Crystal record: ScCu2N2I (P-6m2)

The formula and the starting structure were drawn at random, so another structure may well be more stable.

r2SCAN: meta-GGA DFT (VASP), gave the structure
PBEsol: plane-wave DFT (VASP), relaxed for itself
PET-MAD-S 1.6: machine-learned potential, relaxed for itself

Computing times, on virtual CPUs of a shared Intel Xeon server
Method | k-points | One run
r2SCAN (VASP) | 13×13×4 | not given
r2SCAN (GPAW) | 13×13×4 | 4 min on 6 CPUs
PBEsol (VASP) | 13×13×4 | not given
PET-MAD-S 1.6 | n/a | under 1 s on 1 CPU
One run is the wall time to compute the 6-atom cell from scratch, at fixed geometry with those k-points, plus any analysis of its bands, orbitals and charges, which differs between methods.

The formation energy's elemental references include the I2 molecule. The density of states is a broadened average over interpolated bands, and can be 20% or more from the value at the Fermi level itself.

The crystal is hexagonal (P-6m2). Its primitive cell in extended XYZ format, in Å:
6
Lattice="3.2666 0 0 -1.6333 2.829 0 0 0 9.4272" pbc="T T T"
N 1.633 0.943 3.385
N 1.633 0.943 6.042
Sc 0 0 4.714
Cu 0 1.886 6.778
Cu 0 1.886 2.65
I 0 1.886 0

At 0 K, PBEsol finds no imaginary vibration at the zone centre.

Property | Method and value
Formation energy (eV/atom) | r2SCAN gives −0.256, PBEsol gives −0.285, PET-MAD-S 1.6 gives −0.259
Volume per atom (Å³) | r2SCAN gives 14.52, PBEsol gives 14.10, PET-MAD-S 1.6 gives 14.42
Bulk modulus (GPa) | PBEsol gives 111, PET-MAD-S 1.6 gives 112
Density of states at E_F (states/eV per atom) | r2SCAN gives 0.79, PBEsol gives 0.77
Shear modulus (GPa) | PBEsol gives 44, PET-MAD-S 1.6 gives 35
Debye temperature from elasticity (K) | PBEsol gives 361, PET-MAD-S 1.6 gives 326
Highest phonon at Γ (cm⁻¹) | PBEsol gives 431, PET-MAD-S 1.6 gives 402

It has no band gap in r2SCAN, and the states at the Fermi level are mainly Cu d and N p.